Relaxed structures from a DFT study of these cases:
- interstitial H in Co (Fm-3m); ferromagnetic
- a neutral Co vacancy in Co (Fm-3m); ferromagnetic
- H trapped at a vacancy in Co (Fm-3m); ferromagnetic
- H migration by the interstitial mechanism in Co (Fm-3m); ferromagnetic

They can include metastable forms, forms that only their symmetry keeps from distorting, and reference structures, such as a clean host or a free molecule. Many lattices were held, and may come from another functional. Learned potentials proposed many of the starting structures, and made any amorphous part.

A supercell (108 Co and 1 H atoms, net moment 182.4 μB), relaxed in RPBE:
109
Lattice="0 -10.6606 0 -10.6606 0 0 0 0 -10.6606" pbc="T T T"
H -8.886 -8.883 -8.887
Co -7.067 -8.883 -8.884
Co -3.553 -8.884 -8.884
Co -0.042 -8.883 -8.882
Co -8.883 -7.065 -8.883
Co -5.325 -7.104 -8.883
Co -1.781 -7.104 -8.884
Co -7.103 -5.325 -8.884
Co -3.553 -5.327 -8.884
Co -0.003 -5.326 -8.884
Co -8.883 -3.554 -8.884
Co -5.327 -3.554 -8.883
Co -1.779 -3.554 -8.884
Co -7.103 -1.782 -8.884
Co -3.553 -1.78 -8.884
Co -0.003 -1.782 -8.884
Co -8.884 -0.041 -8.883
Co -5.324 -0.004 -8.884
Co -1.782 -0.005 -8.884
Co -8.884 -8.884 -7.066
Co -5.324 -8.884 -7.103
Co -1.781 -8.884 -7.103
Co -7.1 -7.104 -7.101
Co -3.553 -7.107 -7.106
Co -0.005 -7.102 -7.1
Co -8.884 -5.325 -7.104
Co -5.328 -5.329 -7.106
Co -1.778 -5.329 -7.106
Co -7.106 -3.554 -7.106
Co -3.553 -3.554 -7.106
Co -0.001 -3.554 -7.106
Co -8.883 -1.781 -7.104
Co -5.328 -1.779 -7.106
Co -1.778 -1.779 -7.106
Co -7.102 -0.005 -7.102
Co -3.553 -0.002 -7.106
Co -0.006 -0.006 -7.1
Co -7.103 -8.884 -5.326
Co -3.553 -8.884 -5.327
Co -0.003 -8.884 -5.326
Co -8.883 -7.104 -5.326
Co -5.328 -7.106 -5.329
Co -1.778 -7.106 -5.329
Co -7.105 -5.329 -5.328
Co -3.553 -5.33 -5.329
Co -0.001 -5.329 -5.329
Co -8.883 -3.554 -5.327
Co -5.329 -3.553 -5.33
Co -1.778 -3.554 -5.329
Co -7.106 -1.779 -5.329
Co -3.553 -1.778 -5.329
Co -0.001 -1.779 -5.329
Co -8.883 -0.004 -5.325
Co -5.328 -0.002 -5.328
Co -1.778 -0.002 -5.329
Co -8.883 -8.884 -3.553
Co -5.327 -8.884 -3.553
Co -1.779 -8.884 -3.553
Co -7.105 -7.106 -3.553
Co -3.553 -7.106 -3.553
Co -0.001 -7.106 -3.553
Co -8.883 -5.328 -3.554
Co -5.329 -5.33 -3.553
Co -1.778 -5.33 -3.553
Co -7.106 -3.554 -3.553
Co -3.553 -3.554 -3.554
Co -0.001 -3.554 -3.554
Co -8.883 -1.78 -3.553
Co -5.329 -1.778 -3.554
Co -1.777 -1.778 -3.553
Co -7.105 -0.002 -3.554
Co -3.553 -0.002 -3.553
Co -0.001 -0.002 -3.553
Co -7.103 -8.884 -1.781
Co -3.553 -8.884 -1.78
Co -0.003 -8.884 -1.781
Co -8.883 -7.104 -1.782
Co -5.328 -7.106 -1.778
Co -1.778 -7.106 -1.778
Co -7.105 -5.329 -1.778
Co -3.553 -5.33 -1.778
Co -0.001 -5.329 -1.779
Co -8.883 -3.554 -1.78
Co -5.329 -3.554 -1.778
Co -1.777 -3.554 -1.778
Co -7.105 -1.778 -1.778
Co -3.553 -1.778 -1.778
Co -0.001 -1.779 -1.778
Co -8.883 -0.004 -1.782
Co -5.328 -0.002 -1.778
Co -1.778 -0.002 -1.778
Co -8.882 -8.884 -0.042
Co -5.325 -8.884 -0.004
Co -1.781 -8.884 -0.004
Co -7.102 -7.102 -0.006
Co -3.553 -7.106 -0.001
Co -0.007 -7.102 -0.005
Co -8.883 -5.326 -0.004
Co -5.328 -5.329 -0.001
Co -1.778 -5.329 -0.001
Co -7.105 -3.553 -0.002
Co -3.553 -3.554 -0.001
Co -0.001 -3.554 -0.002
Co -8.883 -1.782 -0.004
Co -5.328 -1.778 -0.001
Co -1.778 -1.779 -0.001
Co -7.1 -0.006 -0.007
Co -3.553 -0.001 -0.002
Co -0.006 -0.006 -0.007

A supercell (108 Co and 1 H atoms, net moment 182.4 μB), relaxed in RPBE:
109
Lattice="0 -10.6606 0 -10.6606 0 0 0 0 -10.6606" pbc="T T T"
Co -7.047 -8.945 -8.945
Co -3.554 -8.884 -8.884
Co -0.008 -8.889 -8.889
Co -5.323 -7.102 -8.889
Co -1.777 -7.107 -8.884
Co -8.944 -7.047 -8.944
Co -7.102 -5.323 -8.889
Co -3.552 -5.328 -8.885
Co -0.011 -5.32 -8.886
Co -8.884 -3.554 -8.884
Co -5.328 -3.552 -8.885
Co -1.781 -3.549 -8.885
Co -7.107 -1.777 -8.884
Co -3.549 -1.781 -8.885
Co -0.002 -1.779 -8.885
Co -8.889 -0.008 -8.889
Co -5.319 -0.011 -8.886
Co -1.779 -0.003 -8.885
H -7.995 -7.996 -7.995
Co -5.323 -8.889 -7.102
Co -1.777 -8.884 -7.107
Co -3.554 -7.107 -7.107
Co -0.008 -7.102 -7.102
Co -8.889 -5.323 -7.102
Co -5.319 -5.32 -7.105
Co -1.778 -5.328 -7.106
Co -7.107 -3.554 -7.107
Co -0.002 -3.552 -7.106
Co -3.549 -3.55 -7.106
Co -8.884 -1.777 -7.107
Co -5.328 -1.779 -7.106
Co -1.781 -1.781 -7.106
Co -7.102 -0.008 -7.102
Co -3.552 -0.003 -7.106
Co -0.011 -0.011 -7.105
Co -8.944 -8.944 -7.046
Co -7.046 -7.047 -7.046
Co -7.102 -8.889 -5.322
Co -3.552 -8.885 -5.328
Co -0.011 -8.886 -5.319
Co -8.889 -7.102 -5.322
Co -5.319 -7.105 -5.319
Co -1.779 -7.106 -5.328
Co -7.105 -5.32 -5.319
Co -3.551 -5.328 -5.328
Co -0.002 -5.329 -5.329
Co -8.885 -3.552 -5.328
Co -5.328 -3.551 -5.328
Co -1.778 -3.553 -5.329
Co -7.106 -1.779 -5.328
Co -3.553 -1.778 -5.329
Co -0.003 -1.78 -5.328
Co -8.886 -0.011 -5.319
Co -5.329 -0.002 -5.329
Co -1.78 -0.003 -5.328
Co -8.884 -8.884 -3.554
Co -5.328 -8.885 -3.552
Co -7.107 -7.107 -3.554
Co -0.002 -7.106 -3.552
Co -8.885 -5.328 -3.552
Co -5.328 -5.328 -3.551
Co -1.778 -5.329 -3.553
Co -3.553 -3.553 -3.553
Co -0.002 -3.553 -3.553
Co -5.329 -1.778 -3.553
Co -1.778 -1.778 -3.553
Co -7.106 -0.003 -3.552
Co -3.553 -0.002 -3.553
Co -0.003 -0.003 -3.551
Co -1.781 -8.885 -3.549
Co -3.549 -7.107 -3.549
Co -7.106 -3.549 -3.549
Co -8.885 -1.781 -3.549
Co -7.107 -8.884 -1.777
Co -3.549 -8.885 -1.781
Co -0.002 -8.885 -1.779
Co -8.884 -7.107 -1.777
Co -5.328 -7.106 -1.779
Co -1.781 -7.107 -1.781
Co -7.106 -5.328 -1.779
Co -3.553 -5.329 -1.778
Co -0.003 -5.328 -1.78
Co -5.329 -3.553 -1.778
Co -1.778 -3.553 -1.778
Co -8.885 -3.55 -1.781
Co -7.106 -1.782 -1.781
Co -3.553 -1.778 -1.778
Co -0.002 -1.778 -1.778
Co -8.885 -0.003 -1.779
Co -5.328 -0.003 -1.78
Co -1.778 -0.002 -1.778
Co -8.889 -8.889 -0.008
Co -5.319 -8.886 -0.011
Co -1.779 -8.885 -0.002
Co -7.102 -7.102 -0.008
Co -3.552 -7.106 -0.002
Co -0.011 -7.105 -0.011
Co -8.886 -5.32 -0.011
Co -5.329 -5.329 -0.002
Co -1.78 -5.328 -0.003
Co -7.106 -3.552 -0.002
Co -3.553 -3.553 -0.002
Co -0.003 -3.551 -0.003
Co -8.885 -1.779 -0.002
Co -5.328 -1.78 -0.003
Co -1.778 -1.778 -0.002
Co -7.105 -0.011 -0.011
Co -3.551 -0.003 -0.003
Co -0.002 -0.002 -0.002

A supercell (107 Co and 1 H atoms, net moment 181.3 μB), relaxed in RPBE:
108
Lattice="0 -10.6606 0 -10.6606 0 0 0 0 -10.6606" pbc="T T T"
Co -7.101 -8.884 -8.88
Co -3.559 -8.884 -8.88
Co 0 -8.902 -8.871
Co -8.88 -7.108 -8.881
Co -5.33 -7.109 -8.885
Co -1.78 -7.108 -8.881
Co -7.111 -5.329 -8.887
Co -3.55 -5.33 -8.887
Co 0 -5.33 -8.89
Co -8.885 -3.553 -8.885
Co -5.33 -3.552 -8.888
Co -1.776 -3.553 -8.885
Co -7.106 -1.779 -8.884
Co -3.555 -1.779 -8.884
Co 0 -1.756 -8.902
Co -8.886 -0.006 -8.886
Co -5.33 -0.002 -8.887
Co -1.775 -0.006 -8.886
Co -8.88 -8.884 -7.102
Co -5.33 -8.886 -7.109
Co -1.781 -8.884 -7.102
Co -7.107 -7.106 -7.107
Co -3.554 -7.106 -7.107
Co 0 -7.118 -7.115
Co -8.887 -5.329 -7.111
Co -5.33 -5.329 -7.111
Co -1.774 -5.33 -7.111
Co -7.108 -3.554 -7.108
Co -3.553 -3.554 -7.108
Co 0 -3.543 -7.12
Co -8.884 -1.779 -7.106
Co -5.33 -1.778 -7.111
Co -1.777 -1.779 -7.106
Co -7.115 -0.003 -7.115
Co -3.546 -0.003 -7.115
Co 0 -0.001 -7.116
Co -7.108 -8.886 -5.331
Co -3.552 -8.886 -5.331
Co 0 -8.888 -5.331
Co -8.885 -7.109 -5.331
Co -5.33 -7.11 -5.331
Co -1.776 -7.109 -5.331
Co -7.11 -5.329 -5.331
Co -3.55 -5.329 -5.331
Co 0 -5.329 -5.331
Co -8.888 -3.552 -5.33
Co -5.33 -3.551 -5.331
Co -1.773 -3.552 -5.331
Co -7.111 -1.778 -5.33
Co -3.55 -1.778 -5.331
Co 0 -1.775 -5.331
Co -8.887 -0.002 -5.331
Co -5.33 -0.002 -5.331
Co -1.774 -0.002 -5.331
Co -8.88 -8.884 -3.56
Co -5.33 -8.886 -3.553
Co -1.781 -8.884 -3.56
Co -7.107 -7.106 -3.554
Co -3.554 -7.106 -3.554
Co -8.887 -5.33 -3.55
Co -5.33 -5.329 -3.551
Co -1.774 -5.329 -3.55
Co -7.108 -3.554 -3.553
Co -3.553 -3.554 -3.553
Co -8.884 -1.779 -3.555
Co -5.33 -1.778 -3.55
Co -1.777 -1.779 -3.555
Co 0 -7.118 -3.546
Co 0 -3.543 -3.542
Co -7.115 -0.003 -3.546
Co -3.546 -0.003 -3.546
Co 0 -0.001 -3.546
Co -7.101 -8.884 -1.781
Co -3.56 -8.884 -1.781
Co 0 -8.902 -1.79
Co -8.88 -7.108 -1.78
Co -5.33 -7.109 -1.776
Co -1.78 -7.108 -1.78
Co -7.111 -5.329 -1.774
Co -3.55 -5.329 -1.774
Co 0 -5.33 -1.771
Co -8.885 -3.553 -1.776
Co -5.33 -3.552 -1.773
Co -1.776 -3.553 -1.776
Co -7.106 -1.779 -1.777
Co -3.555 -1.779 -1.777
Co 0 -1.755 -1.76
Co -8.886 -0.006 -1.775
Co -5.33 -0.002 -1.774
Co -1.775 -0.006 -1.775
H 0 -9.123 -0.001
Co -8.871 -8.902 0
Co -5.33 -8.888 0
Co -1.79 -8.902 0
Co -7.115 -7.118 0
Co -3.546 -7.118 0
Co 0 -7.11 0
Co -8.89 -5.33 0
Co -5.33 -5.329 0
Co -1.771 -5.33 0
Co -7.119 -3.543 0
Co -3.541 -3.543 0
Co 0 -3.54 0
Co -8.901 -1.755 0
Co -5.331 -1.775 0
Co -1.759 -1.756 0
Co -7.116 -0.001 0
Co -3.546 -0.001 0

A supercell (107 Co and 1 H atoms, net moment 181.3 μB), relaxed in RPBE:
108
Lattice="0 -10.6606 0 -10.6606 0 0 0 0 -10.6606" pbc="T T T"
H -10.013 -10.014 -10.012
Co -7.104 -8.884 -8.883
Co -3.554 -8.884 -8.884
Co -0.016 -8.886 -8.886
Co -8.883 -7.105 -8.883
Co -5.33 -7.11 -8.887
Co -1.776 -7.108 -8.884
Co -7.109 -5.331 -8.887
Co -3.552 -5.33 -8.887
Co 0 -5.33 -8.888
Co -8.883 -3.555 -8.883
Co -5.329 -3.554 -8.887
Co -1.778 -3.556 -8.884
Co -7.107 -1.777 -8.884
Co -3.555 -1.779 -8.884
Co -0.006 -1.774 -8.892
Co -8.886 -0.016 -8.886
Co -5.329 -0.001 -8.888
Co -1.773 -0.007 -8.892
Co -8.883 -8.884 -7.104
Co -5.33 -8.887 -7.11
Co -1.776 -8.884 -7.108
Co -7.108 -7.108 -7.108
Co -3.554 -7.108 -7.108
Co -0.001 -7.118 -7.118
Co -8.886 -5.331 -7.11
Co -5.33 -5.331 -7.11
Co -1.776 -5.331 -7.111
Co -7.107 -3.555 -7.108
Co -3.554 -3.554 -7.107
Co 0 -3.545 -7.117
Co -8.883 -1.777 -7.108
Co -5.33 -1.777 -7.111
Co -1.778 -1.779 -7.105
Co -7.117 -0.002 -7.117
Co -3.544 -0.001 -7.117
Co -0.003 -0.004 -7.109
Co -7.109 -8.887 -5.33
Co -3.553 -8.887 -5.33
Co 0 -8.888 -5.33
Co -8.886 -7.11 -5.33
Co -5.33 -7.11 -5.331
Co -1.776 -7.112 -5.33
Co -7.109 -5.331 -5.331
Co -3.55 -5.331 -5.33
Co -0.001 -5.331 -5.33
Co -8.886 -3.554 -5.33
Co -5.33 -3.551 -5.33
Co -1.775 -3.551 -5.33
Co -7.111 -1.777 -5.33
Co -3.55 -1.776 -5.33
Co 0.001 -1.775 -5.329
Co -8.887 -0.001 -5.33
Co -5.33 -0.002 -5.33
Co -1.774 -0.001 -5.329
Co -8.883 -8.884 -3.554
Co -5.329 -8.887 -3.553
Co -1.778 -8.884 -3.556
Co -7.107 -7.108 -3.554
Co -3.554 -7.108 -3.554
Co -8.886 -5.33 -3.553
Co -5.33 -5.331 -3.55
Co -1.775 -5.33 -3.551
Co -7.107 -3.554 -3.554
Co -3.553 -3.554 -3.553
Co -8.884 -1.779 -3.555
Co -5.329 -1.776 -3.551
Co -1.776 -1.777 -3.553
Co 0 -7.117 -3.544
Co -0.001 -3.544 -3.544
Co -7.116 -0.001 -3.545
Co -3.543 -0.002 -3.544
Co 0 -0.001 -3.542
Co -7.107 -8.884 -1.777
Co -3.555 -8.884 -1.779
Co -0.006 -8.893 -1.774
Co -8.883 -7.108 -1.777
Co -5.33 -7.111 -1.776
Co -1.778 -7.106 -1.778
Co -7.111 -5.331 -1.776
Co -3.55 -5.33 -1.775
Co 0.001 -5.33 -1.774
Co -8.884 -3.556 -1.779
Co -5.329 -3.551 -1.775
Co -1.776 -3.554 -1.777
Co -7.105 -1.779 -1.778
Co -3.553 -1.777 -1.777
Co 0 -1.76 -1.76
Co -8.892 -0.006 -1.774
Co -5.329 0 -1.774
Co -1.76 0 -1.76
Co -8.886 -8.887 -0.016
Co -5.329 -8.888 0
Co -1.773 -8.893 -0.006
Co -7.117 -7.118 -0.002
Co -3.544 -7.117 -0.001
Co -0.003 -7.11 -0.003
Co -8.888 -5.33 0
Co -5.33 -5.331 -0.001
Co -1.774 -5.33 0
Co -7.116 -3.545 -0.001
Co -3.543 -3.544 -0.001
Co 0 -3.542 -0.001
Co -8.892 -1.774 -0.006
Co -5.329 -1.775 0
Co -1.76 -1.76 0
Co -7.109 -0.004 -0.003
Co -3.541 -0.001 -0.001
